Relaxed structures from a DFT study of interstitial H in amorphous InGaZnO4

They can include metastable forms and reference structures, such as a clean host or a free molecule. Learned potentials proposed many of the starting structures, and made any amorphous part.

A periodic cell (Ga24HIn24O96Zn24, charge -1), relaxed in r2SCAN:
169
Lattice="12.747 0 0 0 12.747 0 0 0 12.747" pbc="T T T"
In 8.748 1.814 0.092
O 6.85 2.939 0.101
O 10.082 3.431 0.179
O 3.777 7.065 0.158
In 7.039 10.192 0.185
O 8.212 12.253 0.241
O 6.77 5.762 0.305
O 10.403 6.948 0.309
Zn 5.071 2.097 0.471
O 5.979 8.376 0.57
Ga 9.963 11.514 0.567
O 11.259 0.105 0.671
In 0.006 3.146 0.738
O 9.056 9.641 0.696
In 3.34 11.639 0.666
O 0.998 6.725 1.107
O 1.499 12.611 1.098
Zn 3.896 8.724 1.297
O 12.553 10.289 1.433
O 3.934 0.844 1.498
Zn 6.968 7.148 1.68
Zn 3.23 4.036 1.76
Zn 6.65 4.31 1.804
O 4.983 3.348 2.028
Zn 10.086 4.001 2.009
O 8.381 1.683 2.131
O 1.654 2.948 2.057
Ga 10.323 6.96 2.133
Zn 12.411 12.198 2.151
Ga 2.121 1.177 2.324
O 11.51 2.691 2.359
O 3.876 10.442 2.421
O 7.014 10.367 2.386
O 9.618 11.502 2.538
In 7.746 12.519 2.528
O 11.255 5.485 2.612
O 8.534 7.306 2.723
O 8.325 4.462 2.844
In 8.95 9.442 2.87
O 3.437 7.748 2.955
O 10.916 8.481 2.966
Zn 5.012 1.618 3.138
In 1.503 6.841 3.1
Ga 12.382 9.553 3.101
O 6.174 6.068 3.19
O 0.545 0.823 3.408
Ga 5.465 10.692 3.364
O 2.982 5.143 3.458
O 5.891 12.479 3.593
Ga 4.445 6.385 3.689
O 1.119 8.817 3.944
O 3.156 1.6 3.952
In 8.396 2.622 4.034
O 11.963 11.124 3.957
Ga 11.912 2.143 4.057
Zn 2.975 9.637 4.143
Ga 7.989 5.892 4.188
O 6.37 2.176 4.411
O 8.353 0.398 4.641
In 2.338 3.492 4.732
In 11.406 5.226 4.679
O 5.059 9.53 4.718
In 10.041 11.789 4.654
O 10.258 3.324 4.767
O 0.494 6.293 4.85
O 8.976 9.869 4.888
Zn 0.399 12.346 4.9
O 0.246 3.426 4.982
O 9.68 6.393 4.957
O 2.375 11.528 4.984
O 11.266 0.785 5.147
Ga 3.222 0.384 5.364
O 4.463 6.883 5.444
Ga 6.658 0.539 5.529
O 7.643 4.511 5.531
O 7.342 7.21 5.808
Ga 5.734 8.215 5.835
O 4.08 3.537 5.924
O 4.86 0.025 6.041
Zn 6.027 3.274 6.107
In 0.578 7.924 6.126
In 9.495 8.187 6.067
O 11.55 8.934 6.11
O 2.197 1.334 6.577
Zn 9.582 3.822 6.61
Zn 3.907 5.455 6.576
O 2.26 9.079 6.615
H 6.738 1.897 6.798
O 11.418 4.907 6.847
Zn 1.875 10.917 6.803
O 10.141 11.669 6.779
O 0.185 12 6.815
O 1.931 4.444 6.895
Ga 0.181 3.81 6.983
Ga 7.332 5.689 7.076
Zn 11.718 10.507 7.143
O 7.1 12.122 7.115
In 10.885 0.847 7.289
O 5.677 4.937 7.428
O 5.534 8.829 7.544
O 9.333 2.122 7.568
O 12.544 2.114 7.592
Ga 8.59 11.288 7.719
In 3.173 2.818 7.835
O 8.426 9.442 7.815
Ga 1.049 0.596 7.968
O 10.144 7.223 7.961
In 5.219 12.337 8.047
O 8.656 4.769 8.077
O 3.454 6.776 8.163
O 0.335 7.173 8.244
In 3.604 8.89 8.243
O 2.223 11.911 8.443
O 4.625 1.546 8.536
Ga 11.577 5.972 8.458
O 7.041 6.813 8.776
O 0.169 4.484 8.922
Zn 9.996 8.957 8.929
In 1.829 5.727 9.031
O 11.671 9.931 9.048
O 11.947 0.29 9.226
In 5.121 5.93 9.194
O 4.612 10.689 9.206
O 1.778 1.817 9.305
O 3.433 4.333 9.339
In 6.839 8.893 9.295
In 8.732 2.857 9.424
O 9.376 11.673 9.35
In 8.915 6.305 9.601
Zn 0.279 8.53 9.748
O 2.151 9.348 9.749
In 12.567 2.496 9.872
O 6.701 3.252 9.983
Ga 11.235 11.509 10.048
O 6.146 0.106 10.121
Ga 5.562 1.862 10.073
O 10.695 3.181 10.125
Ga 2.06 11.192 10.13
O 10.921 6.014 10.231
O 8.866 8.288 10.421
O 5.068 7.877 10.496
Zn 8.085 12.249 10.691
O 6.92 10.41 10.778
O 8.684 1.324 10.872
O 1.927 6.757 10.881
Ga 5.176 11.415 10.853
O 8.639 4.761 10.998
Zn 2.514 1.306 11.05
O 5.322 5.234 11.14
O 0.466 11.319 11.094
Zn 3.717 4.029 11.205
Zn 3.165 8.377 11.228
O 3.231 12.189 11.188
O 4.274 2.159 11.422
Ga 10.578 4.487 11.438
Ga 6.952 4.336 11.626
O 12.344 8.392 11.576
O 10.536 10.83 11.636
O 0.658 1.881 11.814
In 10.234 8.725 11.949
O 12.344 4.693 12.178
Ga 5.468 6.9 12.153
Zn 0.116 0.051 12.325
Zn 12.261 6.61 12.479
Ga 2.204 6.143 12.597
Zn 0.65 9.777 12.561
O 2.638 4.391 12.703
O 2.645 9.659 12.67
O 5.274 11.301 12.676

A periodic cell (Ga24HIn24O96Zn24, charge -1), relaxed in HSE06:
169
Lattice="12.747 0 0 0 12.747 0 0 0 12.747" pbc="T T T"
In 8.715 1.834 0.09
O 6.834 2.95 0.093
O 3.783 7.079 0.14
O 10.038 3.441 0.18
In 7.034 10.191 0.178
O 8.204 12.251 0.237
O 6.754 5.759 0.301
O 10.409 6.979 0.33
Zn 5.05 2.099 0.468
O 5.992 8.375 0.564
Ga 9.95 11.522 0.556
O 11.27 0.076 0.677
In 0.008 3.127 0.723
O 9.05 9.654 0.687
In 3.35 11.633 0.661
O 1.015 6.7 1.129
O 1.52 12.607 1.09
Zn 3.901 8.722 1.297
O 3.943 0.827 1.513
O 12.594 10.274 1.455
Zn 6.965 7.135 1.683
Zn 3.22 4.031 1.778
Zn 6.643 4.306 1.796
O 1.655 2.922 2.001
O 4.977 3.337 2.029
Zn 10.092 4.014 2.005
O 8.359 1.671 2.119
Ga 10.312 6.975 2.15
Zn 12.429 12.179 2.145
Ga 2.129 1.172 2.318
O 11.519 2.7 2.346
O 3.894 10.443 2.422
O 7.017 10.37 2.38
O 9.61 11.501 2.537
In 7.751 12.511 2.529
O 11.231 5.499 2.63
O 8.528 7.322 2.726
O 8.314 4.454 2.852
O 3.438 7.727 2.948
In 8.95 9.451 2.863
O 10.91 8.497 2.965
In 1.509 6.842 3.116
Ga 12.384 9.549 3.114
Zn 5.009 1.625 3.152
O 6.169 6.069 3.202
O 0.551 0.819 3.396
Ga 5.478 10.688 3.371
O 2.977 5.131 3.483
O 5.91 12.47 3.602
Ga 4.442 6.379 3.703
O 1.127 8.814 3.946
O 3.147 1.618 3.962
Ga 11.927 2.144 4.038
In 8.404 2.608 4.013
O 11.958 11.12 3.961
Zn 2.971 9.659 4.116
Ga 7.982 5.882 4.193
O 6.389 2.174 4.411
O 8.362 0.395 4.63
In 10.043 11.791 4.646
In 11.395 5.226 4.684
O 5.068 9.525 4.719
O 10.245 3.328 4.756
In 2.349 3.496 4.778
O 0.471 6.314 4.846
O 8.998 9.863 4.878
Zn 0.395 12.349 4.892
O 0.253 3.421 4.971
O 9.671 6.395 4.954
O 2.383 11.54 4.987
O 11.263 0.794 5.128
Ga 3.227 0.395 5.369
Ga 6.664 0.536 5.518
O 7.639 4.523 5.546
O 4.463 6.879 5.452
O 7.339 7.217 5.822
Ga 5.73 8.212 5.844
O 4.864 0.036 6.041
O 4.091 3.534 5.957
Zn 6.039 3.278 6.106
In 0.572 7.919 6.141
In 9.504 8.184 6.053
O 11.553 8.928 6.127
O 2.205 1.333 6.589
Zn 9.561 3.825 6.604
Zn 3.916 5.457 6.602
O 2.229 9.08 6.654
H 6.751 1.881 6.801
O 11.421 4.9 6.841
Zn 1.874 10.928 6.797
O 10.134 11.688 6.77
O 0.18 12.005 6.802
O 1.929 4.419 6.875
Ga 0.18 3.804 6.979
Ga 7.335 5.701 7.086
Zn 11.706 10.519 7.139
O 7.101 12.119 7.106
In 10.887 0.857 7.265
O 5.681 4.965 7.451
O 9.353 2.131 7.584
O 12.541 2.109 7.585
O 5.519 8.81 7.559
Ga 8.591 11.292 7.713
O 8.426 9.451 7.814
In 3.172 2.813 7.85
O 10.142 7.215 7.948
Ga 1.041 0.591 7.964
In 5.237 12.355 8.039
O 8.653 4.776 8.083
O 3.438 6.78 8.184
In 3.595 8.892 8.245
O 0.331 7.162 8.251
Ga 11.576 5.964 8.449
O 4.627 1.546 8.544
O 2.188 11.904 8.451
O 7.054 6.826 8.792
O 0.177 4.476 8.911
Zn 9.995 8.942 8.916
O 11.661 9.934 9.042
In 1.821 5.727 9.053
O 11.935 0.286 9.211
In 5.122 5.967 9.194
O 4.6 10.718 9.18
O 1.767 1.815 9.298
O 3.418 4.34 9.331
In 6.852 8.89 9.285
O 9.363 11.68 9.345
In 8.745 2.855 9.43
In 8.924 6.304 9.6
Zn 0.275 8.537 9.752
O 2.16 9.346 9.756
In 12.561 2.483 9.856
O 6.721 3.233 9.989
Ga 11.214 11.509 10.033
O 6.148 0.103 10.121
Ga 5.57 1.859 10.073
O 10.701 3.165 10.141
Ga 2.058 11.189 10.133
O 10.917 5.988 10.213
O 8.894 8.28 10.422
O 5.073 7.879 10.494
Zn 8.082 12.26 10.693
O 6.907 10.39 10.768
Ga 5.175 11.407 10.834
O 8.682 1.335 10.884
O 1.917 6.746 10.895
Zn 2.516 1.301 11.035
O 8.638 4.77 10.993
O 5.342 5.246 11.115
O 0.47 11.313 11.094
Zn 3.741 4.04 11.194
Zn 3.162 8.371 11.234
O 3.229 12.185 11.185
O 4.275 2.163 11.411
Ga 10.574 4.476 11.44
Ga 6.956 4.339 11.615
O 12.337 8.391 11.582
O 10.531 10.833 11.627
O 0.641 1.878 11.797
In 10.236 8.734 11.954
Ga 5.474 6.906 12.147
O 12.319 4.69 12.209
Zn 0.121 0.043 12.323
Zn 12.259 6.613 12.516
Ga 2.217 6.143 12.609
Zn 0.653 9.779 12.561
O 2.684 4.409 12.705
O 2.654 9.664 12.677
O 5.27 11.287 12.655

A periodic cell (Ga24HIn24O96Zn24, charge +1), relaxed in r2SCAN:
169
Lattice="12.747 0 0 0 12.747 0 0 0 12.747" pbc="T T T"
In 8.701 1.821 0.121
O 6.809 2.948 0.078
O 9.957 3.469 0.197
O 3.784 7.009 0.23
In 7.038 10.169 0.212
O 6.779 5.745 0.308
O 10.414 6.976 0.314
O 8.263 12.27 0.272
Zn 5.093 2.041 0.482
O 5.974 8.365 0.593
Ga 10.011 11.481 0.587
O 11.277 0.092 0.711
O 9.055 9.623 0.707
In 3.338 11.621 0.667
In 0.162 3.223 0.776
O 0.982 6.702 1.101
O 1.5 12.587 1.125
Zn 3.89 8.716 1.299
O 12.495 10.239 1.438
O 3.943 0.827 1.488
Zn 3.369 4.019 1.741
Zn 6.985 7.128 1.678
Zn 6.723 4.254 1.766
Zn 10.117 3.99 2.017
O 5.078 3.261 2.149
Ga 10.353 6.955 2.135
O 8.21 1.709 2.179
O 1.764 2.958 2.197
Zn 12.437 12.168 2.17
Ga 2.173 1.131 2.344
O 11.596 2.725 2.347
O 7.03 10.373 2.411
O 3.869 10.451 2.424
In 7.796 12.477 2.497
O 11.295 5.477 2.585
O 9.652 11.446 2.56
O 8.552 7.284 2.733
O 8.342 4.405 2.872
In 8.946 9.418 2.891
O 3.454 7.795 2.982
In 1.529 6.855 3.076
O 10.906 8.435 3.095
Ga 12.38 9.526 3.123
Zn 5.073 1.59 3.224
O 6.189 6.061 3.189
Ga 5.453 10.667 3.342
O 0.584 0.819 3.43
O 3.021 5.175 3.368
O 5.902 12.475 3.601
Ga 4.461 6.408 3.667
O 1.129 8.802 3.942
O 3.22 1.52 3.971
Ga 11.941 2.11 4.043
O 11.989 11.113 3.966
In 8.389 2.58 4.112
Ga 7.987 5.866 4.148
Zn 2.98 9.629 4.162
In 2.308 3.453 4.508
O 8.362 0.273 4.609
In 11.493 5.138 4.633
O 5.097 9.54 4.728
In 10.08 11.744 4.676
O 6.413 2.055 4.818
O 10.273 3.275 4.783
O 0.545 6.266 4.836
O 9.716 6.237 4.915
Zn 0.428 12.325 4.916
O 0.269 3.419 4.997
O 9.007 9.79 4.96
O 2.36 11.498 4.993
O 11.284 0.765 5.14
Ga 6.622 0.248 5.408
Ga 3.22 0.337 5.397
O 4.456 6.875 5.433
O 7.589 4.522 5.49
O 3.939 3.621 5.813
Zn 5.854 3.602 5.843
O 7.38 7.238 5.813
In 9.799 8.052 5.847
Ga 5.727 8.186 5.824
In 0.673 7.886 6.123
O 11.686 8.973 6.081
O 4.845 12.618 6.056
O 2.229 1.317 6.606
Zn 9.627 3.855 6.621
Zn 3.745 5.523 6.571
O 2.316 9.077 6.603
O 11.442 4.934 6.842
Zn 1.887 10.903 6.827
O 10.145 11.704 6.816
O 0.212 12.008 6.845
Ga 0.214 3.845 7.016
O 1.929 4.546 7.029
Ga 7.319 5.734 7.057
H 7.858 9.421 7.055
Zn 11.735 10.528 7.164
O 7.104 12.349 7.158
In 10.932 0.906 7.267
O 5.639 4.962 7.349
O 5.557 8.835 7.531
O 9.304 2.122 7.551
O 12.581 2.143 7.602
In 3.17 2.846 7.807
Ga 8.605 11.596 7.814
O 10.116 7.309 7.883
O 8.216 9.707 7.911
Ga 1.078 0.597 7.998
O 8.654 4.814 8.029
In 5.15 12.35 8.09
O 3.459 6.788 8.206
O 0.334 7.181 8.243
In 3.622 8.889 8.249
O 4.756 1.654 8.393
Ga 11.579 5.992 8.459
O 2.296 11.914 8.456
O 6.994 6.831 8.79
Zn 9.957 8.995 8.88
O 0.135 4.495 8.971
O 11.638 9.948 9.046
In 1.823 5.714 9.06
O 11.973 0.312 9.228
In 5.112 5.856 9.183
O 4.694 10.639 9.246
O 1.807 1.821 9.32
In 8.733 2.87 9.431
O 3.449 4.317 9.36
In 6.687 8.894 9.433
O 9.392 11.704 9.433
In 8.889 6.333 9.57
Zn 0.264 8.544 9.728
O 2.143 9.35 9.742
In 12.584 2.513 9.902
O 6.693 3.31 9.938
Ga 5.568 1.906 10.03
O 6.098 0.129 10.098
Ga 2.058 11.186 10.142
Ga 11.293 11.526 10.086
O 10.687 3.155 10.158
O 10.882 6.037 10.201
O 8.841 8.338 10.358
O 5.042 7.887 10.55
O 6.941 10.455 10.839
Zn 8.076 12.256 10.778
O 8.587 1.354 10.889
O 1.946 6.73 10.913
Ga 5.175 11.449 10.898
O 8.627 4.781 10.961
Zn 2.532 1.304 11.07
O 0.459 11.344 11.097
Zn 3.701 4.012 11.229
O 5.297 5.234 11.158
Zn 3.134 8.365 11.235
O 3.242 12.172 11.195
O 4.295 2.152 11.408
Ga 10.54 4.476 11.454
Ga 6.947 4.347 11.606
O 12.337 8.392 11.55
O 10.554 10.82 11.648
O 0.707 1.904 11.854
In 10.217 8.724 11.921
O 12.304 4.684 12.19
Ga 5.452 6.878 12.184
Zn 0.123 0.083 12.356
Zn 12.262 6.614 12.455
Ga 2.213 6.117 12.626
Zn 0.629 9.758 12.574
O 2.6 4.336 12.744
O 2.632 9.641 12.677
O 5.295 11.327 12.72

A periodic cell (Ga24HIn24O96Zn24, charge +1), relaxed in HSE06:
169
Lattice="12.747 0 0 0 12.747 0 0 0 12.747" pbc="T T T"
In 8.682 1.833 0.124
O 6.806 2.955 0.082
O 3.777 7.077 0.149
O 9.985 3.441 0.189
In 7.03 10.17 0.208
O 6.748 5.738 0.316
O 10.428 7.007 0.338
O 8.251 12.266 0.274
Zn 5.061 2.058 0.49
O 5.997 8.361 0.58
Ga 9.995 11.491 0.576
O 11.286 0.066 0.71
O 9.047 9.635 0.7
In 3.341 11.627 0.673
In 0.051 3.161 0.752
O 1.011 6.674 1.12
O 1.51 12.586 1.113
Zn 3.88 8.718 1.297
O 3.937 0.816 1.521
O 12.524 10.22 1.457
Zn 6.975 7.114 1.686
Zn 3.295 3.984 1.794
Zn 6.686 4.257 1.777
Zn 10.085 3.993 2.012
O 1.685 2.926 2.065
O 5.047 3.256 2.143
O 8.206 1.688 2.168
Ga 10.343 6.958 2.155
Zn 12.45 12.142 2.158
Ga 2.15 1.155 2.332
O 11.534 2.695 2.352
O 3.881 10.438 2.426
O 7.028 10.376 2.41
In 7.795 12.466 2.495
O 11.259 5.468 2.597
O 9.644 11.442 2.556
O 8.544 7.294 2.735
O 8.315 4.394 2.883
O 3.454 7.732 2.95
In 8.949 9.422 2.88
In 1.53 6.832 3.093
O 10.904 8.439 3.098
Ga 12.386 9.515 3.136
Zn 5.047 1.606 3.242
O 6.181 6.053 3.208
Ga 5.459 10.666 3.348
O 0.577 0.805 3.417
O 2.998 5.127 3.447
O 5.904 12.473 3.605
Ga 4.45 6.374 3.686
O 1.148 8.791 3.936
O 3.179 1.595 3.987
Ga 11.952 2.094 4.026
O 11.985 11.101 3.969
In 8.407 2.554 4.084
Zn 2.977 9.645 4.143
Ga 7.984 5.863 4.158
O 8.364 0.258 4.592
In 11.474 5.119 4.633
In 2.317 3.495 4.71
O 5.088 9.537 4.728
In 10.082 11.742 4.663
O 6.449 2.065 4.812
O 10.241 3.274 4.795
O 0.506 6.285 4.831
O 9.717 6.252 4.902
O 9.031 9.783 4.944
Zn 0.428 12.316 4.902
O 0.243 3.41 4.974
O 2.379 11.528 4.991
O 11.269 0.765 5.126
Ga 6.627 0.258 5.394
Ga 3.221 0.375 5.391
O 4.445 6.873 5.438
O 7.614 4.551 5.529
O 7.37 7.257 5.819
In 9.837 8.059 5.819
Ga 5.714 8.184 5.828
O 4.025 3.596 5.906
Zn 5.923 3.598 5.893
In 0.68 7.885 6.126
O 11.708 8.973 6.085
O 4.847 12.671 6.059
O 2.232 1.332 6.614
Zn 9.586 3.858 6.621
Zn 3.807 5.512 6.614
O 2.295 9.086 6.629
O 11.433 4.926 6.836
Zn 1.897 10.924 6.814
O 10.139 11.712 6.802
O 0.212 12.012 6.825
O 1.925 4.459 6.905
Ga 0.191 3.833 7.021
Ga 7.348 5.778 7.077
H 7.88 9.397 7.056
O 7.108 12.347 7.139
In 10.921 0.91 7.243
Zn 11.732 10.54 7.159
O 5.677 5.014 7.391
O 5.536 8.811 7.544
O 9.308 2.121 7.569
O 12.566 2.13 7.594
In 3.178 2.83 7.844
Ga 8.605 11.59 7.799
O 10.122 7.315 7.855
O 8.213 9.709 7.908
Ga 1.064 0.593 7.99
O 8.66 4.832 8.054
In 5.177 12.37 8.081
O 3.433 6.79 8.21
O 0.339 7.171 8.237
In 3.611 8.895 8.251
O 4.759 1.645 8.434
Ga 11.572 5.999 8.428
O 2.26 11.912 8.46
O 7.032 6.867 8.806
O 0.17 4.483 8.935
Zn 9.958 8.979 8.873
O 11.631 9.947 9.036
In 1.816 5.725 9.082
O 11.961 0.303 9.207
In 5.123 5.933 9.18
O 4.685 10.676 9.218
O 1.797 1.819 9.311
O 3.436 4.343 9.334
In 8.755 2.853 9.444
In 6.696 8.9 9.425
O 9.381 11.711 9.418
In 8.905 6.333 9.588
Zn 0.262 8.546 9.733
O 2.156 9.351 9.748
In 12.578 2.495 9.88
O 6.735 3.277 9.965
O 6.119 0.12 10.111
Ga 5.593 1.892 10.055
O 10.701 3.162 10.145
Ga 2.056 11.188 10.143
Ga 11.281 11.522 10.071
O 10.893 6.017 10.166
O 8.88 8.33 10.37
O 5.053 7.892 10.521
O 6.926 10.435 10.836
Zn 8.084 12.258 10.777
O 8.623 1.352 10.907
O 1.913 6.724 10.921
Ga 5.171 11.446 10.884
O 8.645 4.802 10.99
Zn 2.528 1.31 11.062
O 5.347 5.26 11.114
O 0.455 11.338 11.084
Zn 3.759 4.032 11.199
Zn 3.123 8.363 11.247
O 3.239 12.177 11.19
O 4.299 2.156 11.403
Ga 10.552 4.473 11.445
Ga 6.964 4.351 11.61
O 12.332 8.395 11.556
O 10.544 10.827 11.639
O 0.667 1.895 11.822
In 10.226 8.735 11.934
O 12.291 4.685 12.206
Ga 5.464 6.893 12.169
Zn 0.128 0.067 12.349
Zn 12.27 6.619 12.494
Ga 2.232 6.11 12.627
Zn 0.631 9.764 12.574
O 2.726 4.379 12.738
O 2.631 9.668 12.681
O 5.282 11.31 12.704

A periodic cell (Ga24HIn24O96Zn24, charge -1), relaxed in r2SCAN:
169
Lattice="12.747 0 0 0 12.747 0 0 0 12.747" pbc="T T T"
In 8.729 1.831 0.148
O 6.837 2.946 0.106
O 10.062 3.436 0.213
O 3.772 7.024 0.209
In 7.04 10.145 0.222
O 6.765 5.755 0.338
O 10.38 6.96 0.3
O 8.27 12.289 0.258
Zn 5.096 2.03 0.58
O 5.952 8.364 0.606
Ga 10.013 11.507 0.594
O 11.296 0.087 0.705
O 9.057 9.642 0.714
In 3.361 11.612 0.701
In 12.687 3.126 0.764
O 0.958 6.867 1.054
O 1.525 12.585 1.127
Zn 3.873 8.66 1.377
O 12.509 10.261 1.437
O 3.959 0.796 1.624
Zn 3.247 3.972 1.667
Zn 6.641 4.321 1.825
Zn 6.878 7.144 1.762
O 1.652 2.902 2.052
O 5.003 3.303 2.12
Zn 10.05 3.992 2.061
Ga 10.305 6.951 2.121
O 8.224 1.72 2.193
Zn 12.456 12.184 2.155
Ga 2.151 1.156 2.362
O 11.465 2.671 2.404
O 3.88 10.418 2.437
O 7.023 10.395 2.406
O 9.642 11.476 2.549
In 7.782 12.494 2.507
O 11.232 5.478 2.62
O 8.516 7.297 2.727
O 8.295 4.428 2.893
In 8.954 9.423 2.886
O 10.909 8.451 2.997
O 2.729 5.244 3.075
In 1.468 6.935 3.05
O 3.469 7.755 3.071
Ga 12.363 9.547 3.115
O 6.138 6.081 3.247
Zn 5.029 1.665 3.288
Ga 5.449 10.699 3.348
O 0.577 0.811 3.442
O 5.895 12.492 3.63
Ga 4.36 6.184 3.844
O 1.1 8.845 3.979
O 11.979 11.126 3.966
O 3.174 1.689 4.063
Ga 11.935 2.119 4.075
In 8.365 2.606 4.137
Ga 7.951 5.896 4.195
Zn 3.065 9.496 4.246
In 2.31 3.685 4.522
O 8.358 0.313 4.618
In 11.417 5.227 4.686
In 10.071 11.767 4.665
O 6.392 2.078 4.778
O 10.222 3.33 4.821
O 5.128 9.679 4.813
O 4.226 4.53 4.927
O 0.519 6.295 4.857
O 8.975 9.86 4.901
Zn 0.449 12.31 4.911
O 0.238 3.446 4.955
O 9.656 6.352 4.985
O 2.408 11.54 5.01
O 11.258 0.786 5.158
Ga 6.624 0.262 5.413
Ga 3.211 0.405 5.425
O 7.535 4.532 5.521
O 4.341 7.131 5.476
Zn 5.72 3.637 5.801
O 7.337 7.238 5.829
Ga 5.742 8.266 5.844
O 4.854 0.012 6.124
In 0.584 7.94 6.116
In 9.494 8.168 6.059
O 11.542 8.933 6.117
Zn 9.63 3.843 6.648
Zn 3.776 5.652 6.581
O 2.27 9.099 6.619
O 2.209 1.264 6.689
H 4.679 2.663 6.739
O 2.121 4.257 6.726
O 11.488 4.886 6.85
Zn 1.904 10.942 6.83
O 10.138 11.684 6.793
O 0.189 11.977 6.818
Ga 0.287 3.779 6.952
Ga 7.284 5.703 7.079
Zn 11.713 10.509 7.145
O 7.131 12.255 7.142
In 10.869 0.876 7.289
O 5.563 5.054 7.371
O 9.265 2.111 7.551
O 12.537 2.12 7.593
O 5.547 8.814 7.585
O 8.406 9.491 7.844
Ga 8.599 11.331 7.753
In 3.261 2.742 7.884
O 10.149 7.223 7.945
Ga 0.997 0.567 8.016
O 8.633 4.774 8.046
In 5.235 12.297 8.107
O 3.4 6.786 8.242
O 0.353 7.168 8.249
In 3.608 8.89 8.249
Ga 11.608 5.968 8.428
O 2.184 11.882 8.523
O 7.036 6.779 8.809
O 0.267 4.46 8.861
Zn 9.996 8.958 8.912
O 4.434 1.309 8.952
O 11.667 9.936 9.049
O 11.968 0.285 9.212
In 1.832 5.742 9.168
In 5.102 5.91 9.221
O 4.667 10.644 9.235
O 1.756 1.821 9.325
In 6.843 8.861 9.317
In 8.749 2.873 9.429
O 3.424 4.305 9.362
O 9.396 11.733 9.367
In 8.94 6.294 9.581
Zn 0.262 8.526 9.739
O 2.154 9.302 9.769
In 12.584 2.512 9.921
O 6.702 3.264 9.932
O 10.703 3.224 10.088
Ga 11.27 11.51 10.066
O 6.272 0.018 10.175
Ga 5.739 1.782 10.217
O 10.949 5.992 10.194
Ga 2.028 11.118 10.184
O 8.881 8.271 10.402
O 5.054 7.839 10.535
Zn 2.994 1.091 10.551
O 6.933 10.322 10.84
Zn 8.18 12.246 10.78
O 8.63 1.385 10.91
Ga 5.238 11.342 10.897
O 8.642 4.766 11
O 1.888 6.776 10.959
O 0.447 11.309 11.133
Zn 3.736 3.938 11.217
O 5.317 5.202 11.163
O 3.296 12.051 11.203
Zn 3.168 8.355 11.274
O 4.4 2.113 11.516
Ga 10.576 4.482 11.454
Ga 6.957 4.347 11.641
O 12.311 8.419 11.554
O 10.494 10.846 11.627
O 0.417 1.934 11.862
In 10.214 8.738 11.945
O 12.309 4.723 12.217
Ga 5.455 6.873 12.189
Zn 0.175 0.098 12.331
Zn 12.245 6.638 12.449
Zn 0.653 9.73 12.601
O 2.605 4.366 12.653
Ga 2.185 6.123 12.661
O 2.647 9.636 12.706
O 5.33 11.342 12.732
